Relaxed structures from a DFT study of an O vacancy in amorphous In-Ga-Zn oxide (In:Ga:Zn = 4:1:1)

They can include metastable forms and reference structures, such as a clean host or a free molecule. Learned potentials proposed many of the starting structures, and made any amorphous part.

A periodic cell (Ga12In48O101Zn12, charge +2), relaxed in r2SCAN:
173
Lattice="13.239 0 0 0 13.239 0 0 0 13.239" pbc="T T T"
O 6.032 7.657 0.218
O 4.099 9.865 0.256
O 10.725 10.988 0.347
O 1.476 1.659 0.436
O 9.116 7.364 0.431
O 11.175 5.038 0.499
O 3.881 0.048 0.828
In 1.019 3.788 0.757
O 8.526 0.017 1.015
Zn 8.424 1.981 1.04
In 3.914 7.883 0.967
O 11.837 8.307 0.992
O 6.638 11.059 1.018
O 0.479 5.964 1.307
Ga 11.902 6.517 1.266
In 12.913 0.93 1.397
In 4.785 4.406 1.366
In 4.619 11.491 1.377
In 0.203 9.489 1.578
O 3.028 3.319 1.712
O 8.655 5.072 1.755
In 7.542 7.057 1.777
O 6.452 2.695 1.892
O 3.383 6.076 1.952
Ga 7.679 12.065 2.145
In 2.7 1.181 2.176
O 12.736 2.947 2.192
O 1.898 8.544 2.249
In 10.846 11.576 2.307
In 10.695 4.113 2.384
O 1.106 13.027 2.435
O 11.28 0.291 2.49
O 6.15 5.61 2.509
O 9.259 2.566 2.777
O 11.204 6.085 2.973
O 4.554 8.312 3.027
O 12.549 10.674 3.025
O 9 11.097 2.962
Ga 5.973 1.476 3.183
In 1.325 6.608 3.18
In 7.565 4.075 3.278
O 4.247 11.073 3.349
O 7.567 8.397 3.386
O 6.633 12.957 3.394
O 4.298 0.886 3.537
Zn 2.809 3.779 3.691
In 4.495 6.283 3.847
O 1.184 4.729 3.993
In 2.904 9.341 3.981
In 10.659 1.475 4.079
O 2.058 2.041 4.147
O 4.586 4.204 4.107
O 13.053 7.756 4.204
In 0.359 12.387 4.226
In 0.067 3.059 4.383
Ga 11.334 7.106 4.449
O 11.135 3.55 4.539
In 5.856 8.916 4.544
In 8.699 9.746 4.5
Ga 5.406 11.914 4.509
O 6.745 2.329 4.667
O 10.581 8.817 4.731
O 12.636 1.089 4.877
O 2.639 7.006 4.862
O 1.389 10.458 4.859
O 8.248 5.11 4.974
Ga 3.272 0.865 5.106
In 12.658 9.637 5.076
O 6.736 10.719 5.09
O 9.583 0.197 5.261
O 5.5 7.098 5.48
O 12.185 11.606 5.631
Zn 5.311 3.434 5.681
O 4.013 9.662 5.742
O 1.839 13.036 5.656
In 7.915 1.147 5.934
O 4.389 12.626 5.854
In 9.921 4.566 6.141
O 10.853 6.53 6.161
Zn 2.681 11.197 6.332
O 4.108 2.005 6.381
O 9.179 10.575 6.409
O 0.714 3.038 6.54
In 7.148 6.199 6.472
Ga 2.24 6.318 6.565
O 7.979 8.166 6.562
In 10.522 12.174 6.721
In 0.497 0.903 6.808
O 8.852 2.737 6.888
In 9.996 8.605 6.975
Zn 2.61 3.013 7.132
O 6.095 4.359 7.124
O 3.216 4.817 7.111
O 0.506 5.864 7.058
Zn 4.552 8.328 7.117
O 12.202 8.908 7.11
Zn 7.293 10.994 7.131
O 6.948 13.014 7.154
Zn 12.342 7.017 7.537
In 4.97 0.508 7.645
O 11.339 3.921 7.613
Ga 13.142 4.24 7.704
O 11.988 0.657 7.787
O 2.906 7.519 7.819
O 1.51 11.37 7.907
O 8.668 5.348 7.961
O 5.755 9.83 7.95
O 5.855 6.959 8.123
O 2.052 1.306 8.249
In 10.451 2.144 8.21
O 9.61 0.156 8.318
In 7.477 3.59 8.543
O 11.086 10.982 8.532
In 4.66 5.267 8.575
In 13.125 10.272 8.553
In 7.135 8.467 8.773
O 6.252 1.703 8.922
O 4.138 12.516 9.024
O 9.24 8.322 9.067
O 7.859 11.115 9.135
In 7.78 0.097 9.282
O 11.582 6.725 9.336
O 0.397 4 9.456
In 2.014 12.646 9.525
In 11.412 12.907 9.56
O 8.904 2.5 9.661
Zn 1.814 2.681 9.706
In 9.582 6.119 9.667
In 4.983 10.717 9.667
O 0.559 8.617 9.752
In 2.575 7.847 9.871
O 3.482 3.608 10.023
O 6.114 4.462 9.982
In 9.591 10.246 10.014
O 3.249 9.728 10.171
O 13.167 11.847 10.165
Zn 5.249 2.694 10.405
O 3.908 6.296 10.37
O 11.35 1.683 10.511
Ga 12.332 7.888 10.595
O 6.282 8.375 10.716
O 1.288 1.215 10.849
O 10.501 4.568 10.917
In 12.593 4.743 11.111
O 10.388 11.968 11.093
Ga 9.894 2.785 11.176
O 11.239 9.252 11.231
O 8.205 6.018 11.281
O 7.679 0.164 11.351
Ga 3.416 4.827 11.443
In 6.115 6.357 11.412
O 5.648 11.259 11.53
O 2.588 12.106 11.473
O 4.672 1.396 11.655
Ga 12.891 1.548 11.654
Zn 5.787 13.144 11.699
O 12.81 6.662 11.861
In 2.528 10.135 12.107
O 8.522 10.08 12.08
In 12.299 11.373 12.088
In 2.833 0.708 12.338
O 1.813 4.85 12.291
O 12.816 3.183 12.448
O 2.559 7.947 12.375
In 6.447 9.579 12.51
In 8.871 12.153 12.517
O 4.901 4.945 12.581
O 12.394 0.16 12.767
O 9.113 3.009 12.801
In 9.26 5.231 12.922
Zn 1.261 6.688 12.864
O 0.623 10.367 13.014
In 10.14 9 13.077

A periodic cell (Ga12In48O101Zn12, charge +2), relaxed in HSE06:
173
Lattice="13.239 0 0 0 13.239 0 0 0 13.239" pbc="T T T"
O 6.063 7.678 0.238
O 4.151 9.882 0.245
O 10.749 10.941 0.333
O 1.492 1.64 0.446
O 9.131 7.355 0.439
O 11.191 5.031 0.547
In 1.028 3.773 0.772
O 3.84 0.018 0.855
O 6.666 11.143 0.942
Zn 8.852 1.851 0.995
In 3.948 7.887 0.97
O 11.861 8.288 0.972
O 8.649 13.187 0.979
O 0.485 5.955 1.341
Ga 11.921 6.513 1.301
In 12.933 0.938 1.42
In 4.767 4.427 1.382
In 4.651 11.494 1.372
In 0.189 9.507 1.566
O 3.001 3.335 1.73
O 8.666 5.075 1.773
In 7.555 7.079 1.779
O 6.254 2.835 1.988
O 3.404 6.088 1.967
Ga 7.692 12.091 2.124
In 2.697 1.193 2.19
O 12.756 2.946 2.207
O 1.846 8.567 2.306
In 10.842 11.611 2.256
In 10.694 4.141 2.435
O 11.26 0.323 2.467
O 6.152 5.662 2.511
O 1.098 13.055 2.479
O 9.285 2.557 2.761
O 11.196 6.105 2.994
O 4.525 8.336 3.018
O 12.521 10.69 3.002
O 9.013 11.149 2.968
Ga 5.926 1.514 3.196
In 7.525 4.094 3.244
In 1.313 6.624 3.205
O 4.294 11.061 3.331
O 6.617 12.992 3.334
O 7.57 8.456 3.354
O 4.275 0.861 3.556
Zn 2.805 3.805 3.701
In 4.499 6.316 3.849
O 1.171 4.749 4.024
In 2.888 9.365 3.981
In 10.679 1.476 4.09
O 2.068 2.059 4.167
O 4.557 4.269 4.184
In 0.358 12.389 4.25
O 13.039 7.754 4.255
In 0.077 3.069 4.382
O 11.126 3.547 4.54
Ga 11.319 7.117 4.469
In 5.846 8.97 4.481
In 8.707 9.783 4.474
Ga 5.406 11.953 4.491
O 6.733 2.308 4.687
O 10.555 8.818 4.729
O 12.642 1.105 4.873
O 2.641 7.001 4.853
O 1.365 10.473 4.857
O 8.214 5.078 4.979
Ga 3.257 0.87 5.126
In 12.629 9.65 5.059
O 6.735 10.746 5.068
O 9.595 0.235 5.289
O 5.532 7.163 5.444
O 12.158 11.612 5.611
Zn 5.316 3.431 5.7
O 4.006 9.694 5.715
O 1.821 13.05 5.688
O 4.397 12.647 5.848
In 7.914 1.158 5.941
In 9.893 4.568 6.15
O 10.819 6.527 6.162
Zn 2.656 11.193 6.342
O 4.097 2.003 6.409
O 9.176 10.57 6.389
O 0.705 3.052 6.543
In 7.125 6.197 6.465
Ga 2.224 6.31 6.543
O 7.968 8.142 6.606
In 10.51 12.169 6.721
In 0.475 0.938 6.812
O 8.836 2.742 6.892
In 9.965 8.598 6.97
Zn 2.6 3.024 7.135
O 0.498 5.87 7.077
Zn 4.564 8.324 7.053
O 12.161 8.928 7.093
Zn 7.291 10.978 7.129
O 6.951 13.021 7.149
O 6.093 4.359 7.153
O 3.191 4.834 7.165
Zn 12.33 7.036 7.509
In 4.985 0.508 7.639
O 11.333 3.906 7.587
Ga 13.13 4.246 7.711
O 2.863 7.594 7.713
O 11.973 0.655 7.781
O 1.514 11.333 7.943
O 8.654 5.344 7.982
O 5.759 9.819 7.978
O 5.816 6.952 8.095
In 10.439 2.139 8.178
O 9.607 0.166 8.321
O 2 1.308 8.266
In 13.098 10.282 8.539
O 11.085 10.999 8.522
In 7.472 3.594 8.566
In 4.655 5.266 8.594
In 7.114 8.425 8.777
O 6.266 1.688 8.936
O 4.1 12.52 8.98
O 9.218 8.314 9.07
O 7.911 11.117 9.108
In 7.782 0.056 9.267
O 11.559 6.75 9.302
O 0.396 3.988 9.454
In 1.983 12.656 9.527
In 4.893 10.723 9.623
In 11.394 12.911 9.56
O 8.95 2.554 9.65
Zn 1.807 2.666 9.735
In 9.603 6.097 9.669
In 2.518 7.853 9.726
O 0.532 8.619 9.709
O 6.095 4.47 10.003
In 9.605 10.22 9.995
O 3.482 3.575 10.072
O 3.259 9.651 10.215
O 13.144 11.859 10.163
O 3.747 6.285 10.295
Zn 5.229 2.658 10.419
O 11.38 1.657 10.524
Ga 12.327 7.869 10.571
O 6.332 8.253 10.73
O 1.298 1.187 10.879
O 10.579 4.586 10.911
Ga 9.972 2.815 11.14
In 12.661 4.725 11.136
O 10.394 11.937 11.088
O 11.23 9.217 11.216
O 7.684 0.123 11.327
O 8.254 5.931 11.307
Ga 3.385 4.851 11.434
In 6.184 6.286 11.448
O 5.681 11.205 11.44
O 2.603 12.063 11.447
O 4.666 1.33 11.658
Ga 12.904 1.523 11.68
Zn 5.799 13.093 11.677
O 12.86 6.654 11.815
O 8.523 10.034 12.067
In 2.542 10.098 12.132
In 12.306 11.382 12.088
O 1.796 4.838 12.309
In 2.833 0.652 12.352
O 12.834 3.163 12.462
O 2.57 7.963 12.534
In 6.439 9.546 12.459
In 8.844 12.086 12.469
O 4.868 4.997 12.582
O 12.405 0.15 12.803
O 9.224 2.994 12.782
Zn 1.266 6.682 12.891
In 9.302 5.216 12.957
O 0.627 10.379 13.011
In 10.159 8.972 13.059

A periodic cell (Ga12In48O101Zn12, charge +2), relaxed in r2SCAN:
173
Lattice="13.239 0 0 0 13.239 0 0 0 13.239" pbc="T T T"
O 7.221 5.325 0.277
O 5.968 7.784 0.294
O 4.115 9.834 0.257
O 10.637 11.018 0.299
O 10.838 4.973 0.641
O 1.667 1.972 0.691
O 9.308 7.276 0.691
In 0.691 3.947 0.808
O 3.869 13.223 0.814
In 3.827 7.754 0.942
O 11.709 8.389 0.941
O 6.759 11.345 0.861
Zn 8.564 1.965 1.006
O 8.797 0.032 1.077
In 5.414 4.398 1.098
O 0.005 6.037 1.296
Ga 11.27 6.662 1.267
In 4.71 11.461 1.322
In 13.037 0.87 1.377
In 0.127 9.461 1.521
In 7.409 7.088 1.701
O 6.902 2.7 1.825
O 3.745 5.708 1.899
O 4.364 2.76 2.111
O 12.635 2.809 2.19
Ga 7.722 12.223 2.18
In 2.832 1.068 2.256
O 1.689 8.363 2.284
In 10.762 11.61 2.26
O 1.192 12.983 2.439
In 10.964 4.074 2.516
O 11.47 0.228 2.603
O 9.397 2.725 2.82
O 6.39 5.487 2.83
Ga 5.783 1.662 2.959
O 10.708 6.127 3.008
O 4.29 8.197 2.973
O 12.475 10.655 2.964
O 8.95 11.145 3.015
O 1.283 4.464 3.093
Zn 3.115 3.825 3.159
In 0.98 6.522 3.153
O 7.39 8.534 3.241
O 4.655 10.956 3.293
O 6.781 13.221 3.418
In 7.715 3.949 3.464
O 4.386 0.539 3.661
In 4.514 6.236 3.862
In 10.811 1.501 4.116
O 2.275 2.118 4.106
In 2.626 9.023 4.102
O 12.814 7.648 4.221
In 0.308 12.358 4.194
In 0.29 2.999 4.285
In 5.625 9.182 4.269
Ga 11.052 7.129 4.468
In 8.522 9.769 4.525
Ga 5.434 12.161 4.464
O 6.606 2.425 4.571
O 11.362 3.592 4.595
O 10.422 8.863 4.711
O 4.035 4.391 4.759
O 2.406 6.908 4.766
O 1.265 10.392 4.831
O 12.77 1.115 4.88
O 8.323 5.161 5.012
In 12.501 9.635 4.985
O 6.68 10.835 5.132
O 9.611 0.284 5.222
Ga 3.294 0.817 5.182
O 5.481 7.298 5.371
O 3.892 9.677 5.627
O 12.106 11.613 5.565
O 1.819 13.007 5.606
In 7.84 1.134 5.749
Zn 5.387 3.414 5.728
O 4.383 12.594 5.965
Zn 2.806 3.57 6.244
In 9.939 4.591 6.207
O 10.738 6.576 6.203
Zn 2.659 11.17 6.292
O 4.064 2.037 6.413
O 0.882 3.123 6.407
In 7.07 6.279 6.409
O 9.103 10.633 6.414
Ga 2.164 6.491 6.589
O 7.95 8.186 6.552
In 10.474 12.193 6.679
In 0.571 0.957 6.826
O 8.81 2.727 6.767
O 0.427 5.885 6.899
Zn 4.568 8.38 6.993
In 9.925 8.707 7.004
O 12.136 8.953 7.033
Zn 7.204 11.062 7.131
O 6.918 13.142 7.131
O 6.066 4.425 7.155
O 3.063 5.08 7.35
Zn 12.3 7.061 7.415
O 11.406 3.872 7.568
Ga 13.22 4.244 7.627
O 2.704 7.925 7.581
In 4.92 0.577 7.713
O 11.98 0.649 7.688
O 8.65 5.333 7.931
O 1.562 11.292 7.92
O 5.713 9.823 7.962
In 10.424 2.105 8.058
O 5.737 6.993 8.054
O 9.598 0.146 8.292
O 1.961 1.108 8.351
In 7.459 3.607 8.534
In 13.078 10.318 8.456
O 11.044 10.992 8.495
In 4.633 5.293 8.7
In 7.053 8.414 8.818
O 6.215 1.782 8.982
O 9.174 8.401 9.041
O 7.772 11.216 9.127
O 4.156 12.591 9.136
O 11.581 6.79 9.214
In 7.767 0.186 9.277
O 0.458 3.985 9.375
Zn 1.933 2.654 9.538
In 11.393 12.921 9.508
O 8.932 2.473 9.572
In 9.643 6.146 9.553
In 2.429 7.995 9.632
In 4.929 10.747 9.637
In 1.993 12.591 9.573
O 0.449 8.709 9.725
O 6.18 4.537 10.049
In 9.508 10.318 9.977
O 3.492 3.66 10.084
O 13.133 11.88 10.135
O 3.47 6.347 10.204
O 3.212 9.753 10.249
O 11.416 1.654 10.453
Zn 5.242 2.787 10.508
Ga 12.228 7.938 10.533
O 10.537 4.533 10.823
O 6.229 8.243 10.764
O 1.363 1.405 10.972
In 12.658 4.735 11.021
Ga 9.977 2.735 11.07
O 10.33 12.018 11.07
O 8.411 6.299 11.18
O 11.149 9.292 11.196
O 7.65 0.173 11.36
Ga 3.18 4.966 11.415
O 5.582 11.27 11.505
Ga 12.906 1.593 11.624
In 6.323 6.258 11.641
O 2.514 12.167 11.559
Zn 5.759 13.155 11.689
O 4.718 1.462 11.758
O 12.62 6.671 11.781
O 8.435 10.046 12.041
In 12.232 11.388 12.049
In 2.499 10.159 12.175
O 1.585 4.943 12.332
In 2.842 0.816 12.38
In 6.336 9.586 12.447
O 12.665 3.205 12.462
O 4.699 5.089 12.46
In 8.787 12.136 12.542
O 2.382 7.974 12.639
O 9.149 2.909 12.675
In 9.151 5.082 12.699
O 12.524 0.176 12.755
Zn 0.949 6.802 12.919
In 10.024 9.019 13.022
O 0.553 10.393 12.997

A periodic cell (Ga12In48O101Zn12, charge +2), relaxed in HSE06:
173
Lattice="13.239 0 0 0 13.239 0 0 0 13.239" pbc="T T T"
O 4.114 9.852 0.25
O 7.233 5.354 0.279
O 5.984 7.831 0.321
O 10.671 11.031 0.293
O 1.666 1.96 0.706
O 10.791 4.995 0.659
O 9.314 7.345 0.73
In 0.707 3.94 0.809
O 6.736 11.369 0.828
O 3.813 13.189 0.823
O 11.738 8.375 0.906
O 8.785 0.044 1.022
Zn 8.572 1.983 1.012
In 3.863 7.778 0.957
In 5.435 4.426 1.112
O 13.218 6.011 1.318
Ga 11.224 6.681 1.282
In 4.709 11.458 1.32
In 13.048 0.88 1.404
In 0.123 9.47 1.515
In 7.421 7.122 1.705
O 6.909 2.726 1.837
O 3.813 5.73 1.9
O 4.377 2.772 2.105
Ga 7.715 12.244 2.125
O 12.65 2.826 2.183
In 10.781 11.639 2.243
In 2.834 1.074 2.259
O 1.629 8.37 2.347
In 10.983 4.082 2.516
O 1.182 13.006 2.482
O 11.432 0.27 2.573
O 9.405 2.759 2.82
O 6.436 5.511 2.832
Ga 5.788 1.679 2.959
O 10.7 6.125 3.02
O 4.256 8.21 2.996
O 12.461 10.655 2.953
O 8.957 11.184 2.966
O 1.298 4.475 3.106
Zn 3.131 3.831 3.169
In 0.936 6.522 3.167
O 7.38 8.562 3.255
O 4.688 10.967 3.28
O 6.769 13.225 3.369
In 7.725 3.96 3.474
O 4.387 0.559 3.654
In 4.534 6.245 3.858
In 10.826 1.512 4.119
O 2.285 2.124 4.112
In 2.59 8.987 4.144
In 0.327 12.347 4.224
In 0.302 3 4.274
O 12.785 7.639 4.259
In 5.61 9.196 4.264
Ga 5.452 12.172 4.443
Ga 11.024 7.13 4.478
In 8.528 9.83 4.468
O 6.625 2.421 4.576
O 11.38 3.581 4.577
O 10.384 8.856 4.701
O 4.066 4.405 4.755
O 2.381 6.89 4.773
O 1.237 10.38 4.846
O 12.784 1.117 4.866
O 8.303 5.149 5.044
In 12.466 9.637 4.976
O 6.685 10.834 5.122
O 9.624 0.315 5.235
Ga 3.302 0.813 5.179
O 5.488 7.306 5.363
O 12.075 11.617 5.531
O 3.88 9.676 5.621
O 1.822 13.017 5.632
Zn 5.395 3.406 5.736
In 7.859 1.154 5.764
O 4.402 12.603 5.94
Zn 2.816 3.562 6.24
In 9.914 4.603 6.237
O 10.707 6.58 6.208
Zn 2.644 11.165 6.299
O 4.068 2.024 6.42
O 0.879 3.137 6.396
In 7.042 6.267 6.431
O 9.108 10.621 6.379
Ga 2.161 6.472 6.594
O 7.912 8.153 6.656
In 10.466 12.188 6.674
In 0.56 0.988 6.817
O 8.813 2.733 6.77
O 0.425 5.896 6.941
Zn 4.574 8.378 6.99
In 9.884 8.698 6.993
O 12.089 8.965 7.022
Zn 7.21 11.039 7.126
O 6.932 13.144 7.108
O 6.071 4.415 7.17
O 3.072 5.069 7.349
Zn 12.279 7.074 7.41
O 11.403 3.861 7.542
Ga 13.212 4.245 7.625
O 2.709 7.91 7.57
In 4.947 0.556 7.691
O 11.981 0.667 7.686
O 1.554 11.259 7.938
In 10.42 2.105 8.037
O 8.648 5.315 7.961
O 5.712 9.817 7.998
O 5.713 6.979 8.07
O 9.61 0.154 8.278
O 1.896 1.113 8.372
In 13.061 10.313 8.448
O 11.056 11.017 8.484
In 7.451 3.602 8.554
In 4.62 5.288 8.717
In 7.048 8.395 8.821
O 6.228 1.751 8.972
O 9.175 8.41 9.051
O 7.833 11.219 9.09
O 4.117 12.572 9.069
In 7.782 0.158 9.249
O 11.559 6.789 9.211
O 0.436 3.976 9.373
In 11.4 12.931 9.496
O 8.951 2.48 9.554
Zn 1.915 2.655 9.571
In 9.641 6.145 9.56
In 2.402 7.974 9.599
In 4.846 10.739 9.62
In 1.967 12.597 9.556
O 0.432 8.693 9.68
O 6.166 4.517 10.044
In 9.531 10.312 9.967
O 3.489 3.652 10.108
O 13.125 11.89 10.134
O 3.42 6.331 10.2
O 3.208 9.685 10.283
O 11.421 1.634 10.483
Zn 5.225 2.749 10.5
Ga 12.229 7.926 10.52
O 10.548 4.523 10.818
O 6.279 8.197 10.78
O 1.364 1.4 11.007
In 12.648 4.726 11.011
Ga 9.986 2.731 11.053
O 10.361 12.006 11.059
O 8.426 6.255 11.187
O 11.149 9.27 11.189
O 7.666 0.146 11.319
Ga 3.2 4.963 11.436
O 5.599 11.235 11.444
O 2.523 12.14 11.519
In 6.349 6.238 11.644
O 4.71 1.405 11.745
Ga 12.91 1.596 11.65
O 12.691 6.654 11.729
Zn 5.786 13.12 11.672
O 8.456 10.066 12.046
In 12.258 11.42 12.053
In 2.496 10.144 12.187
In 2.842 0.775 12.377
O 1.637 4.931 12.392
In 6.359 9.586 12.418
O 12.686 3.223 12.458
O 4.733 5.091 12.458
In 8.819 12.148 12.505
O 9.147 2.9 12.652
In 9.14 5.042 12.696
O 2.371 7.988 12.737
O 12.544 0.185 12.786
Zn 0.957 6.774 12.949
In 10.049 9.046 13.018
O 0.558 10.41 13.005

A periodic cell (Ga12In48O101Zn12, charge +2), relaxed in r2SCAN:
173
Lattice="13.239 0 0 0 13.239 0 0 0 13.239" pbc="T T T"
O 6.059 7.566 0.239
O 4.185 9.776 0.271
O 10.71 11.014 0.299
O 11.157 5.044 0.518
O 9.176 7.351 0.492
O 1.629 1.956 0.719
In 0.664 3.952 0.821
In 3.887 7.745 0.945
O 11.768 8.386 0.948
O 3.847 13.182 0.854
O 8.673 0.014 1.007
Zn 8.454 1.966 0.989
O 6.72 11.122 0.973
In 5.066 4.334 1.236
O 0.312 6.114 1.264
Ga 11.707 6.616 1.257
In 12.967 0.918 1.387
In 4.694 11.419 1.378
In 0.182 9.482 1.538
O 6.72 2.661 1.747
O 8.576 5.069 1.697
In 7.543 7.013 1.825
O 3.482 5.796 1.914
Ga 7.708 12.157 2.146
O 4.193 2.712 2.222
O 12.516 2.865 2.157
O 1.819 8.449 2.239
In 2.747 0.993 2.291
In 10.812 11.546 2.275
In 10.678 4.124 2.394
O 1.1 12.947 2.421
O 11.436 0.19 2.598
O 6.13 5.466 2.708
O 9.318 2.556 2.794
Ga 5.729 1.594 2.951
O 11.045 6.136 2.958
O 4.402 8.18 2.98
O 12.511 10.623 3.001
O 8.976 11.137 2.994
O 1.196 4.472 3.205
In 1.18 6.561 3.171
In 7.656 3.995 3.284
O 7.46 8.459 3.333
O 6.654 13.116 3.313
Zn 2.952 3.698 3.36
O 4.448 10.891 3.35
O 4.32 0.502 3.699
In 4.433 6.229 3.9
In 2.762 9.209 4.005
In 10.714 1.486 4.063
O 2.137 2.035 4.141
O 12.954 7.699 4.215
In 0.268 12.39 4.219
In 0.111 3.041 4.291
Ga 11.204 7.128 4.449
In 5.691 9.085 4.373
O 6.597 2.387 4.513
O 11.195 3.6 4.535
In 8.589 9.778 4.51
Ga 5.348 12.1 4.458
O 10.489 8.843 4.721
O 3.989 4.378 4.812
O 2.48 6.977 4.835
O 1.322 10.435 4.843
O 12.672 1.133 4.894
O 8.244 5.11 4.969
In 12.586 9.628 5.038
O 6.676 10.823 5.073
O 9.569 0.257 5.238
Ga 3.236 0.794 5.213
O 5.486 7.221 5.415
O 12.098 11.595 5.582
Zn 5.395 3.377 5.677
O 3.925 9.623 5.689
O 1.761 13.003 5.651
In 7.83 1.168 5.761
O 4.331 12.547 5.988
In 9.914 4.574 6.139
O 10.768 6.553 6.161
Zn 2.779 3.537 6.31
Zn 2.666 11.149 6.335
O 4.054 2.016 6.406
O 0.841 3.136 6.399
In 7.09 6.234 6.418
O 9.108 10.608 6.414
Ga 2.163 6.517 6.645
O 7.959 8.166 6.584
In 10.469 12.192 6.693
In 0.546 0.995 6.832
O 8.791 2.73 6.808
O 0.421 5.907 6.917
In 9.955 8.664 6.978
O 6.053 4.386 7.124
Zn 4.559 8.347 7.064
O 12.159 8.918 7.081
Zn 7.201 11.071 7.092
O 6.907 13.124 7.111
O 3.006 5.054 7.407
O 11.389 3.884 7.542
Zn 12.258 7.019 7.494
Ga 13.201 4.257 7.624
In 4.906 0.547 7.71
O 11.982 0.679 7.727
O 2.781 7.817 7.775
O 8.646 5.345 7.942
O 5.725 9.846 7.932
O 1.58 11.266 7.952
In 10.421 2.129 8.103
O 5.788 6.971 8.1
O 9.604 0.15 8.306
O 1.982 1.107 8.342
In 7.461 3.596 8.515
In 13.116 10.275 8.518
O 11.075 10.993 8.503
In 4.645 5.251 8.639
In 7.106 8.468 8.731
O 6.218 1.756 8.961
O 9.208 8.355 9.067
O 7.796 11.173 9.114
O 4.213 12.566 9.176
In 7.761 0.159 9.254
O 11.558 6.726 9.299
O 0.446 3.982 9.369
In 11.418 12.928 9.518
O 8.918 2.496 9.6
Zn 1.916 2.646 9.551
In 9.554 6.142 9.637
In 2.038 12.582 9.574
O 0.531 8.641 9.749
In 5.03 10.717 9.684
In 2.559 7.927 9.854
O 6.146 4.502 9.993
In 9.554 10.298 9.975
O 3.504 3.625 10.077
O 13.163 11.875 10.146
O 3.266 9.781 10.242
O 3.823 6.329 10.389
O 11.373 1.689 10.48
Zn 5.261 2.727 10.482
Ga 12.294 7.908 10.557
O 6.261 8.377 10.705
O 10.491 4.578 10.86
O 1.364 1.379 10.966
In 12.586 4.747 10.967
Ga 9.915 2.786 11.118
O 10.382 12.002 11.068
O 11.205 9.268 11.19
O 7.644 0.175 11.329
O 8.225 6.07 11.283
In 6.13 6.359 11.386
Ga 3.34 4.852 11.471
Ga 12.904 1.605 11.607
O 5.622 11.251 11.575
O 2.539 12.18 11.573
Zn 5.746 13.14 11.685
O 4.709 1.452 11.78
O 12.784 6.643 11.777
O 8.485 10.083 12.032
In 12.301 11.399 12.066
In 2.58 10.186 12.175
In 2.827 0.82 12.415
O 12.741 3.239 12.403
O 1.802 4.877 12.431
O 2.54 7.965 12.449
O 4.921 4.927 12.515
In 6.421 9.553 12.525
In 8.835 12.158 12.486
O 9.148 3.006 12.749
O 12.521 0.197 12.751
Zn 1.179 6.739 12.827
In 9.262 5.212 12.887
In 10.084 9.027 13.021
O 0.624 10.375 12.995
